Relaxed structures from a DFT study of Al on Hf's site next to N on O's site in HfZrO4 (Pc)

They can include metastable forms and reference structures, such as a clean host or a free molecule. Learned potentials proposed many of the starting structures, and made any amorphous part.

A periodic cell (AlHf23NO95Zr24, charge +3, net moment 1 μB), relaxed in HSE06:
144
Lattice="-5.2703 -10.0914 5.0721 -5.2277 5.0457 -10.1443 5.2845 -5.0457 -10.1443" pbc="T T T"
Zr -0.1 -1.158 -17.748
O -1.376 -4.865 -16.479
O -1.338 0.242 -16.474
O -0.688 -2.177 -15.944
Hf -2.429 -6.247 -15.231
Hf 0.212 -3.838 -15.185
Hf -2.385 -1.161 -15.227
O -3.804 -5.239 -13.967
O -1.193 -4.862 -13.958
O -3.803 -0.179 -13.977
O -1.177 0.161 -13.944
O -4.511 -7.926 -13.422
O -1.88 -7.229 -13.432
O 0.723 -2.872 -13.386
O -1.922 -2.188 -13.391
O -4.516 -2.889 -13.331
Zr -2.743 -8.919 -12.674
Zr -5.377 -6.255 -12.737
Zr -0.115 -6.227 -12.695
Zr -2.744 -3.925 -12.737
Zr 2.504 -3.869 -12.667
Zr -0.134 -1.182 -12.667
Zr -2.747 1.182 -12.667
O -3.999 -10.275 -11.404
O -1.376 -9.901 -11.397
O -3.97 -5.266 -11.434
O 1.24 -5.242 -11.408
O 3.875 -4.899 -11.407
O -1.398 -4.835 -11.409
O -3.992 -0.246 -11.402
O -1.332 0.239 -11.39
O -0.68 -7.221 -10.888
O 1.907 -2.859 -10.861
O -0.796 -2.203 -10.873
O -3.302 -7.927 -10.847
O -3.32 2.158 -10.849
O -5.841 -7.084 -10.724
O -3.501 -2.754 -10.623
Hf -2.401 -6.248 -10.151
Al -5.2 -4.849 -10.176
Hf 0.192 -3.867 -10.151
Hf -2.42 -11.254 -10.134
Hf -5.041 -8.912 -10.122
Hf 0.161 -8.902 -10.132
Hf 2.814 -6.232 -10.144
Hf -2.329 -1.024 -10.064
Hf -5.04 1.161 -10.126
N -4.588 -3.022 -9.932
O -3.818 -10.283 -8.88
O -1.193 -9.914 -8.862
O -3.879 -5.308 -8.905
O 1.423 -5.235 -8.898
O -6.418 -4.952 -8.868
O -1.204 -4.865 -8.882
O 4.069 -4.87 -8.894
O -6.479 0.219 -8.864
O -1.163 0.212 -8.852
O -3.815 -0.151 -8.845
O -4.443 -2.74 -8.635
O -7.074 -2.198 -8.406
O -4.55 2.194 -8.35
O -1.9 -12.281 -8.333
O -4.552 -7.969 -8.278
O 0.709 -7.899 -8.324
O -7.185 -7.247 -8.3
O -1.903 -7.227 -8.333
O 3.333 -7.188 -8.319
O 0.721 -2.873 -8.341
O -1.881 -2.178 -8.325
Zr -0.162 -11.282 -7.573
Zr -2.766 -8.924 -7.605
Zr 2.467 -8.846 -7.565
Zr -0.137 -6.225 -7.599
Zr -7.991 -3.87 -7.617
Zr -2.719 -3.91 -7.619
Zr 2.484 -3.889 -7.636
Zr -0.123 -1.188 -7.579
Zr -5.44 -1.077 -7.565
Zr -2.773 1.229 -7.555
Zr -5.401 -6.289 -7.537
O -4.012 -10.295 -6.319
O 1.221 -10.267 -6.32
O -1.397 -9.901 -6.313
O -9.282 -5.256 -6.338
O -4.008 -5.211 -6.338
O 1.253 -5.228 -6.347
O -6.652 -4.865 -6.328
O -1.398 -4.85 -6.337
O -4.051 -0.144 -6.313
O -1.408 0.181 -6.325
O -3.39 -2.801 -5.948
O -5.98 -2.206 -5.856
O -0.725 -12.3 -5.79
O -3.319 -7.893 -5.787
O 1.918 -7.901 -5.756
O -0.685 -7.198 -5.753
O -8.603 -2.86 -5.839
O 1.942 -2.862 -5.815
O -0.706 -2.18 -5.789
O -3.342 2.206 -5.775
O -5.953 -7.219 -5.73
Hf 0.189 -13.987 -5.086
Hf -2.455 -11.272 -5.062
Hf -5.02 -8.901 -5.054
Hf 0.168 -8.914 -5.063
Hf -7.707 -6.222 -5.06
Hf -2.441 -6.224 -5.051
Hf -5.066 -3.87 -5.071
Hf 0.2 -3.844 -5.102
Hf -2.459 -1.175 -5.081
O -3.817 -10.276 -3.789
O -1.194 -9.919 -3.802
O -9.079 -5.222 -3.808
O -3.799 -5.211 -3.791
O -6.444 -4.859 -3.807
O -1.187 -4.821 -3.818
O -3.826 -0.174 -3.805
O -1.181 0.18 -3.808
O -4.504 -7.9 -3.251
O -4.508 -2.86 -3.29
O 0.721 -2.873 -3.29
O -1.935 -2.197 -3.295
O -1.911 -12.274 -3.235
O -7.183 -7.202 -3.237
O -1.849 -7.226 -3.237
Zr -0.082 -6.152 -2.687
Zr -2.755 -8.912 -2.525
Zr -5.409 -6.225 -2.534
Zr -2.772 -3.868 -2.496
Zr -0.166 -1.201 -2.542
O -4.03 -10.255 -1.243
O -1.38 -9.923 -1.244
O -4.066 -5.217 -1.234
O -1.364 -5.202 -1.227
O -0.775 -2.298 -0.79
O -3.223 -7.893 -0.719
O -5.953 -7.237 -0.726
O -3.341 -2.899 -0.705
Hf -2.517 -11.29 0.03
Hf -5.081 -8.91 0.015
Hf -2.62 -6.176 0.119
O -3.833 -10.259 1.281
O -3.883 -5.184 1.31
O -4.5 -7.858 1.758

A periodic cell (AlHf23NO95Zr24, charge +1, net moment 1 μB), relaxed in HSE06:
144
Lattice="-5.2703 -10.0914 5.0721 -5.2277 5.0457 -10.1443 5.2845 -5.0457 -10.1443" pbc="T T T"
Zr -0.112 -1.176 -17.748
O -1.387 -4.857 -16.472
O -1.382 0.197 -16.472
O -0.655 -2.185 -15.943
Hf -2.414 -6.21 -15.204
Hf 0.224 -3.859 -15.205
Hf -2.412 -1.169 -15.216
O -1.136 -4.866 -13.95
O -3.789 -5.219 -13.942
O -3.79 -0.192 -13.947
O -1.173 0.173 -13.944
O 0.787 -2.816 -13.453
O -4.494 -7.916 -13.394
O -1.892 -7.231 -13.414
O -4.526 -2.869 -13.41
O -1.885 -2.197 -13.427
Zr -5.378 -6.234 -12.68
Zr -0.123 -6.232 -12.672
Zr -2.76 -3.858 -12.662
Zr 2.531 -3.864 -12.686
Zr -0.148 -1.191 -12.658
Zr -2.753 1.175 -12.675
Zr -2.728 -8.918 -12.637
O -4.049 -10.257 -11.367
O -1.373 -10.163 -11.373
O -4.029 -5.234 -11.396
O 1.235 -5.228 -11.4
O -1.396 -4.887 -11.401
O 3.875 -4.868 -11.424
O -4.019 -0.191 -11.397
O -1.392 0.172 -11.406
O -0.735 -7.314 -10.922
O -5.954 -7.214 -10.876
O 1.932 -2.855 -10.899
O -3.366 -2.841 -10.881
O -6.07 -2.224 -10.887
O -0.72 -2.221 -10.901
O -3.308 2.194 -10.859
O -3.313 -7.929 -10.846
Hf -5.096 -8.883 -10.13
Hf 0.193 -8.922 -10.121
Hf -2.44 -6.222 -10.137
Hf 2.825 -6.21 -10.136
Hf -5.072 -3.869 -10.135
Hf 0.2 -3.863 -10.127
Hf -2.427 -1.184 -10.128
Hf -5.025 1.194 -10.135
Hf -2.574 -11.209 -10.043
O -1.192 -9.924 -8.869
O -3.808 -5.215 -8.881
O 1.451 -5.22 -8.873
O -6.438 -4.861 -8.866
O -1.174 -4.883 -8.885
O 4.084 -4.862 -8.883
O -3.809 -0.186 -8.873
O -6.437 0.207 -8.874
O -1.159 0.171 -8.894
O -3.841 -10.235 -8.837
O -1.85 -12.297 -8.411
O -7.157 -7.239 -8.351
O -4.543 -2.857 -8.351
O -7.167 -2.162 -8.364
O -1.89 -2.199 -8.363
O -4.535 -7.897 -8.335
O 0.715 -7.911 -8.347
O -1.9 -7.224 -8.349
O 3.341 -7.209 -8.318
O 0.723 -2.852 -8.343
O -4.518 2.197 -8.338
Zr -0.118 -11.318 -7.605
Zr -2.753 -8.879 -7.573
Zr 2.48 -8.887 -7.576
Zr -5.398 -6.225 -7.597
Zr -0.135 -6.221 -7.601
Zr -2.761 -3.855 -7.609
Zr 2.476 -3.851 -7.604
Zr -7.999 -3.837 -7.562
Zr -5.391 -1.175 -7.59
Zr -2.744 1.166 -7.609
Zr -0.141 -1.147 -7.532
O -1.514 0.063 -6.416
O -4.029 -10.289 -6.312
O 1.221 -10.275 -6.326
O -1.398 -9.932 -6.33
O -9.27 -5.232 -6.286
O -4.023 -5.229 -6.33
O 1.23 -5.227 -6.328
O -6.648 -4.871 -6.307
O -1.397 -4.869 -6.334
O -4.075 -0.151 -6.32
O -0.715 -12.305 -5.812
O -3.329 -7.903 -5.815
O 1.913 -7.895 -5.793
O -5.965 -7.24 -5.797
O -0.715 -7.249 -5.812
O -8.599 -2.835 -5.796
O -3.348 -2.84 -5.824
O 1.908 -2.835 -5.808
O -5.984 -2.198 -5.82
O -0.712 -2.219 -5.781
O -3.212 2.207 -5.797
Hf 0.199 -13.965 -5.052
Hf -2.445 -11.282 -5.075
Hf -5.079 -8.925 -5.084
Hf 0.179 -8.92 -5.069
Hf -2.436 -6.228 -5.075
Hf -5.066 -3.855 -5.086
Hf 0.185 -3.882 -5.063
Hf -2.44 -1.172 -5.076
Hf -7.684 -6.224 -5.035
O -1.105 0.152 -3.87
O -3.812 -10.292 -3.768
O -1.203 -9.912 -3.803
O -9.05 -5.222 -3.762
O -3.811 -5.213 -3.81
O -1.195 -4.877 -3.801
O -6.434 -4.835 -3.788
O -3.786 -0.153 -3.798
O -4.491 -7.899 -3.358
O -1.903 -12.277 -3.278
O -1.919 -7.245 -3.28
O 0.706 -2.887 -3.251
O -4.527 -2.845 -3.294
O -7.096 -7.238 -3.231
O -1.91 -2.159 -3.239
Zr -2.79 -8.946 -2.571
Zr -5.314 -6.208 -2.615
Zr -0.16 -6.237 -2.531
Zr -2.776 -3.828 -2.526
Zr -0.138 -1.209 -2.495
O -1.449 -9.89 -1.256
O -4.032 -5.172 -1.268
O -1.385 -4.823 -1.255
O -4.083 -10.182 -1.135
N -4.971 -7.674 -0.804
O -3.579 -7.686 -0.826
O -3.354 -2.842 -0.711
O -0.718 -2.18 -0.694
Hf -2.468 -11.261 0.008
Hf -2.408 -6.1 0.036
Al -4.954 -9.199 0.372
O -3.809 -10.297 1.331
O -3.845 -5.229 1.28
O -4.544 -7.979 1.799

A periodic cell (AlHf23NO95Zr24, charge -2), relaxed in HSE06:
144
Lattice="-5.2703 -10.0914 5.0721 -5.2277 5.0457 -10.1443 5.2845 -5.0457 -10.1443" pbc="T T T"
Zr -0.113 -1.247 -17.679
O -1.501 -5.019 -16.666
O -1.369 0.133 -16.448
O -0.653 -2.284 -15.833
Hf -2.365 -6.148 -15.21
Hf -2.384 -1.239 -15.187
Al 0.271 -3.644 -14.887
N -1.131 -4.754 -14.067
O -3.838 -5.259 -13.965
O -3.795 -0.177 -13.971
O -1.165 0.207 -13.934
O -4.527 -7.927 -13.379
O -1.885 -7.22 -13.408
O -4.502 -2.865 -13.441
O 0.754 -2.803 -13.326
O -1.917 -2.101 -13.33
Zr -0.145 -6.113 -12.78
Zr -2.686 -3.904 -12.762
Zr -2.743 -8.896 -12.668
Zr -5.372 -6.222 -12.676
Zr 2.524 -3.864 -12.662
Zr -2.757 1.173 -12.689
Zr -0.134 -1.145 -12.642
O -4.016 -10.293 -11.382
O -1.405 -9.927 -11.396
O -3.985 -5.236 -11.417
O 1.261 -5.226 -11.42
O 3.885 -4.859 -11.383
O -1.362 -4.846 -11.412
O -4.011 -0.191 -11.429
O -1.392 0.204 -11.382
O -3.324 -7.909 -10.854
O -5.948 -7.246 -10.863
O -0.708 -7.234 -10.877
O -5.947 -2.2 -10.911
O -3.323 2.192 -10.884
O -3.302 -2.862 -10.84
O 1.949 -2.864 -10.831
O -0.67 -2.165 -10.82
Hf 0.174 -8.898 -10.154
Hf -2.411 -6.218 -10.16
Hf -5.053 1.162 -10.169
Hf -2.459 -11.304 -10.129
Hf -5.054 -8.92 -10.133
Hf 2.837 -6.227 -10.133
Hf -5.025 -3.857 -10.145
Hf 0.214 -3.871 -10.146
Hf -2.43 -1.186 -10.133
O -6.434 0.18 -8.952
O -3.808 -10.26 -8.862
O -1.189 -9.909 -8.875
O -3.799 -5.234 -8.879
O 1.457 -5.225 -8.884
O -6.412 -4.883 -8.88
O -1.172 -4.866 -8.889
O -3.813 -0.162 -8.908
O -1.181 0.173 -8.852
O 4.091 -4.89 -8.845
O 0.691 -7.911 -8.355
O -7.159 -2.217 -8.415
O -4.544 2.171 -8.352
O -1.909 -12.26 -8.321
O -4.547 -7.916 -8.325
O -7.169 -7.224 -8.328
O -1.923 -7.216 -8.337
O 3.342 -7.227 -8.313
O -4.533 -2.872 -8.337
O 0.725 -2.88 -8.316
O -1.909 -2.174 -8.319
Zr -0.142 -11.269 -7.602
Zr -2.769 -8.899 -7.597
Zr 2.476 -8.935 -7.621
Zr -5.4 -6.225 -7.597
Zr -0.139 -6.226 -7.611
Zr -2.78 -3.857 -7.605
Zr 2.502 -3.882 -7.591
Zr -8.012 -3.832 -7.573
Zr -0.142 -1.188 -7.591
Zr -5.399 -1.147 -7.584
Zr -2.836 1.15 -7.531
O -3.961 -0.294 -6.382
O -4.029 -10.265 -6.308
O 1.169 -10.246 -6.341
O -1.424 -9.911 -6.326
O -9.288 -5.243 -6.311
O -4.03 -5.235 -6.333
O 1.227 -5.23 -6.346
O -6.666 -4.889 -6.326
O -1.396 -4.864 -6.349
O -1.375 0.2 -6.31
O -0.712 -12.283 -5.779
O -3.345 -7.896 -5.785
O 1.907 -7.907 -5.806
O -5.964 -7.236 -5.766
O -0.722 -7.235 -5.811
O -8.604 -2.857 -5.793
O -3.307 -2.896 -5.769
O 1.936 -2.862 -5.785
O -5.977 -2.244 -5.836
O -0.706 -2.181 -5.787
O -3.426 2.13 -5.695
Hf -2.443 -11.271 -5.055
Hf 0.168 -8.915 -5.074
Hf -2.45 -6.208 -5.078
Hf -5.068 -3.861 -5.062
Hf 0.187 -3.871 -5.086
Hf -2.481 -1.145 -5.078
Hf 0.2 -13.964 -5.048
Hf -5.085 -8.917 -5.044
Hf -7.71 -6.234 -5.046
O -3.821 -10.274 -3.787
O -1.206 -9.909 -3.799
O -9.066 -5.226 -3.781
O -3.823 -5.231 -3.799
O -6.444 -4.871 -3.794
O -1.195 -4.864 -3.831
O -3.796 -0.068 -3.838
O -1.175 0.181 -3.789
O -1.92 -12.275 -3.251
O -4.555 -7.918 -3.251
O -1.92 -7.231 -3.286
O 0.7 -2.869 -3.271
O -4.537 -2.826 -3.304
O -7.204 -7.234 -3.221
O -1.934 -2.153 -3.244
Zr -0.147 -6.235 -2.561
Zr -2.779 -8.907 -2.525
Zr -5.431 -6.238 -2.518
Zr -2.802 -3.839 -2.542
Zr -0.148 -1.183 -2.525
O -1.401 -9.91 -1.259
O -4.061 -5.217 -1.269
O -1.412 -4.866 -1.306
O -4.025 -10.284 -1.246
O -3.366 -7.892 -0.744
O -6.005 -7.248 -0.703
O -3.342 -2.868 -0.706
O -0.725 -2.195 -0.724
Hf -2.445 -11.261 0.014
Hf -5.077 -8.923 0.014
Hf -2.448 -6.214 -0.019
O -3.817 -10.26 1.282
O -3.844 -5.244 1.253
O -4.573 -7.913 1.813

A periodic cell (AlHf23NO95Zr24, charge +3, net moment 1 μB), relaxed in DD-r2SCAN (20.5% exact exchange):
144
Lattice="-5.2573 -10.0683 5.0593 -5.2122 5.0342 -10.1186 5.2723 -5.0342 -10.1186" pbc="T T T"
Zr -0.093 -1.156 -17.702
O -1.358 -4.851 -16.434
O -1.321 0.245 -16.432
O -0.678 -2.169 -15.89
Hf -2.418 -6.231 -15.19
Hf -2.376 -1.156 -15.188
Hf 0.216 -3.834 -15.147
O -3.796 -5.233 -13.932
O -1.191 -4.846 -13.924
O -3.794 -0.186 -13.945
O -1.177 0.168 -13.912
O -4.503 -7.921 -13.376
O -1.879 -7.203 -13.386
O -4.51 -2.895 -13.286
O 0.717 -2.878 -13.341
O -1.921 -2.172 -13.345
Zr -5.357 -6.24 -12.707
Zr -0.109 -6.213 -12.662
Zr -2.733 -3.914 -12.698
Zr -2.73 -8.902 -12.641
Zr 2.504 -3.864 -12.636
Zr -0.128 -1.179 -12.636
Zr -2.735 1.175 -12.636
O -3.977 -10.256 -11.374
O -1.36 -9.876 -11.367
O -3.951 -5.258 -11.402
O 1.25 -5.236 -11.378
O 3.877 -4.885 -11.377
O -1.382 -4.825 -11.378
O -3.97 -0.256 -11.372
O -1.318 0.238 -11.361
O -3.285 -7.914 -10.806
O -0.67 -7.203 -10.845
O 1.911 -2.859 -10.819
O -0.786 -2.198 -10.834
O -3.304 2.144 -10.808
O -5.816 -7.061 -10.679
O -3.47 -2.766 -10.585
Al -5.185 -4.849 -10.151
Hf -2.411 -11.228 -10.109
Hf -5.024 -8.894 -10.096
Hf 0.165 -8.886 -10.105
Hf -2.39 -6.233 -10.124
Hf 2.811 -6.218 -10.118
Hf 0.196 -3.863 -10.125
Hf -5.025 1.151 -10.101
Hf -2.322 -1.024 -10.042
N -4.572 -3.022 -9.908
O -3.811 -10.268 -8.86
O -3.873 -5.303 -8.886
O 1.416 -5.233 -8.878
O 4.056 -4.855 -8.875
O -1.203 -4.849 -8.862
O -1.193 -9.887 -8.842
O -6.403 -4.935 -8.849
O -3.809 -0.163 -8.826
O -6.464 0.221 -8.842
O -1.166 0.217 -8.833
O -4.433 -2.747 -8.608
O -7.053 -2.189 -8.379
O -1.9 -12.243 -8.301
O 0.702 -7.895 -8.289
O -7.172 -7.219 -8.266
O -1.903 -7.2 -8.299
O 3.321 -7.163 -8.287
O 0.713 -2.88 -8.309
O -1.881 -2.163 -8.295
O -4.543 2.176 -8.32
O -4.545 -7.963 -8.246
Zr -0.156 -11.257 -7.553
Zr -2.754 -8.906 -7.585
Zr -0.132 -6.211 -7.579
Zr -7.965 -3.866 -7.598
Zr -2.71 -3.901 -7.602
Zr 2.482 -3.883 -7.617
Zr -0.119 -1.185 -7.561
Zr 2.467 -8.83 -7.545
Zr -5.383 -6.275 -7.516
Zr -5.417 -1.078 -7.544
Zr -2.761 1.222 -7.538
O -3.991 -10.276 -6.302
O 1.23 -10.249 -6.303
O -1.382 -9.876 -6.297
O -9.246 -5.25 -6.322
O -3.987 -5.204 -6.322
O 1.261 -5.222 -6.331
O -6.623 -4.853 -6.311
O -1.383 -4.835 -6.32
O -4.028 -0.147 -6.296
O -1.393 0.183 -6.308
O -3.379 -2.797 -5.924
O -0.716 -12.269 -5.761
O -3.304 -7.88 -5.76
O -8.574 -2.858 -5.812
O 1.944 -2.863 -5.786
O -5.959 -2.2 -5.828
O -0.698 -2.172 -5.761
O 1.92 -7.888 -5.727
O -5.931 -7.201 -5.701
O -0.675 -7.178 -5.723
O -3.327 2.196 -5.748
Hf 0.192 -13.958 -5.073
Hf 0.171 -8.897 -5.05
Hf -5.051 -3.865 -5.057
Hf 0.201 -3.84 -5.088
Hf -2.45 -1.171 -5.069
Hf -2.446 -11.246 -5.05
Hf -5.005 -8.885 -5.041
Hf -7.685 -6.209 -5.047
Hf -2.432 -6.208 -5.04
O -3.813 -10.262 -3.782
O -1.196 -9.891 -3.797
O -9.059 -5.219 -3.802
O -3.793 -5.208 -3.783
O -6.432 -4.842 -3.8
O -1.19 -4.806 -3.807
O -3.819 -0.182 -3.798
O -1.183 0.186 -3.801
O -4.5 -2.866 -3.271
O 0.713 -2.88 -3.271
O -1.935 -2.184 -3.278
O -1.912 -12.237 -3.216
O -4.5 -7.896 -3.232
O -7.171 -7.176 -3.218
O -1.853 -7.202 -3.221
Zr -0.081 -6.144 -2.679
Zr -2.745 -8.896 -2.519
Zr -5.391 -6.211 -2.528
Zr -2.76 -3.863 -2.487
Zr -0.162 -1.198 -2.537
O -4.011 -10.237 -1.239
O -1.368 -9.902 -1.243
O -4.046 -5.211 -1.23
O -1.351 -5.186 -1.218
O -0.769 -2.293 -0.778
O -3.21 -7.882 -0.704
O -5.932 -7.217 -0.711
O -3.327 -2.898 -0.688
Hf -2.511 -11.265 0.03
Hf -5.066 -8.893 0.014
Hf -2.61 -6.163 0.118
O -3.829 -10.245 1.275
O -3.876 -5.182 1.305
O -4.492 -7.853 1.764

A periodic cell (AlHf23NO95Zr24, charge +1, net moment 1 μB), relaxed in DD-r2SCAN (20.5% exact exchange):
144
Lattice="-5.2573 -10.0683 5.0593 -5.2122 5.0342 -10.1186 5.2723 -5.0342 -10.1186" pbc="T T T"
Zr -0.105 -1.172 -17.699
O -1.368 -4.842 -16.426
O -1.365 0.199 -16.426
O -0.644 -2.176 -15.887
Hf -2.402 -6.194 -15.163
Hf 0.229 -3.853 -15.165
Hf -2.4 -1.166 -15.174
O -3.781 -5.215 -13.906
O -1.135 -4.848 -13.914
O -3.781 -0.2 -13.911
O -1.171 0.179 -13.908
O -1.889 -7.204 -13.368
O -4.516 -2.874 -13.364
O 0.785 -2.822 -13.405
O -1.882 -2.182 -13.38
O -4.484 -7.909 -13.346
Zr 2.532 -3.86 -12.652
Zr -2.714 -8.899 -12.601
Zr -5.358 -6.218 -12.644
Zr -0.115 -6.216 -12.639
Zr -2.745 -3.852 -12.628
Zr -0.14 -1.189 -12.624
Zr -2.739 1.17 -12.639
O -4.005 -5.226 -11.364
O 1.246 -5.221 -11.368
O -1.378 -4.872 -11.368
O 3.879 -4.854 -11.389
O -3.996 -0.195 -11.364
O -1.375 0.174 -11.373
O -4.025 -10.237 -11.336
O -1.356 -10.134 -11.338
O -0.725 -7.294 -10.881
O 1.936 -2.853 -10.857
O -0.71 -2.213 -10.86
O -3.296 -7.915 -10.802
O -5.93 -7.194 -10.83
O -3.35 -2.839 -10.839
O -6.049 -2.22 -10.847
O -3.292 2.184 -10.816
Hf -5.077 -8.867 -10.101
Hf 0.197 -8.906 -10.093
Hf -2.428 -6.207 -10.109
Hf 2.822 -6.196 -10.107
Hf -5.055 -3.864 -10.106
Hf 0.204 -3.858 -10.1
Hf -2.416 -1.18 -10.1
Hf -5.008 1.188 -10.105
Hf -2.559 -11.183 -10.016
O -3.801 -5.213 -8.858
O 1.444 -5.216 -8.851
O -1.173 -4.865 -8.861
O 4.071 -4.845 -8.859
O -6.423 0.213 -8.851
O -1.158 0.177 -8.87
O -3.831 -10.221 -8.815
O -1.191 -9.895 -8.845
O -6.424 -4.844 -8.842
O -3.801 -0.194 -8.849
O -1.845 -12.262 -8.379
O -4.526 -7.893 -8.299
O 0.71 -7.905 -8.313
O -7.141 -7.213 -8.316
O -1.898 -7.198 -8.315
O 3.329 -7.182 -8.283
O -4.534 -2.862 -8.318
O 0.719 -2.856 -8.311
O -1.887 -2.184 -8.329
O -7.151 -2.148 -8.332
O -4.51 2.18 -8.302
Zr -0.111 -11.292 -7.581
Zr -2.74 -8.862 -7.551
Zr 2.479 -8.869 -7.556
Zr -5.378 -6.211 -7.574
Zr -0.129 -6.206 -7.579
Zr -2.748 -3.849 -7.587
Zr 2.475 -3.845 -7.582
Zr -5.372 -1.172 -7.568
Zr -2.731 1.161 -7.587
Zr -7.972 -3.831 -7.54
Zr -0.135 -1.144 -7.51
O -1.498 0.067 -6.392
O -4.006 -10.27 -6.292
O 1.231 -10.255 -6.306
O -1.382 -9.908 -6.31
O -9.233 -5.224 -6.267
O -4 -5.221 -6.311
O 1.239 -5.219 -6.309
O -6.618 -4.857 -6.287
O -1.381 -4.855 -6.314
O -4.052 -0.155 -6.3
O -0.706 -12.274 -5.781
O -3.313 -7.889 -5.785
O 1.916 -7.882 -5.764
O -5.941 -7.221 -5.766
O -0.706 -7.229 -5.781
O -8.57 -2.832 -5.768
O -3.332 -2.838 -5.795
O 1.909 -2.831 -5.78
O -5.962 -2.191 -5.791
O -0.704 -2.211 -5.75
O -3.198 2.197 -5.767
Hf -2.435 -11.254 -5.057
Hf -5.061 -8.908 -5.068
Hf 0.182 -8.903 -5.053
Hf -2.426 -6.212 -5.06
Hf -5.048 -3.848 -5.07
Hf -2.431 -1.167 -5.059
Hf 0.202 -13.936 -5.036
Hf -7.66 -6.209 -5.02
Hf 0.188 -3.875 -5.048
O -1.105 0.158 -3.858
O -3.805 -10.274 -3.756
O -1.202 -9.883 -3.792
O -9.029 -5.218 -3.752
O -3.803 -5.206 -3.803
O -1.195 -4.858 -3.791
O -6.419 -4.818 -3.776
O -3.78 -0.161 -3.788
O -1.902 -12.24 -3.256
O -4.484 -7.891 -3.338
O -1.919 -7.217 -3.259
O -4.518 -2.849 -3.274
O -7.083 -7.212 -3.211
O 0.701 -2.892 -3.23
O -1.909 -2.143 -3.217
Zr -2.781 -8.923 -2.557
Zr -5.298 -6.194 -2.605
Zr -0.155 -6.222 -2.522
Zr -2.762 -3.822 -2.518
Zr -0.133 -1.206 -2.484
O -4.01 -5.165 -1.263
O -1.436 -9.867 -1.248
O -1.371 -4.812 -1.248
O -4.066 -10.157 -1.126
N -4.97 -7.655 -0.789
O -3.571 -7.672 -0.808
O -3.338 -2.841 -0.693
O -0.71 -2.173 -0.676
Hf -2.459 -11.234 0.013
Hf -2.402 -6.087 0.036
Al -4.94 -9.182 0.375
O -3.804 -10.281 1.329
O -3.84 -5.226 1.276
O -4.535 -7.971 1.802
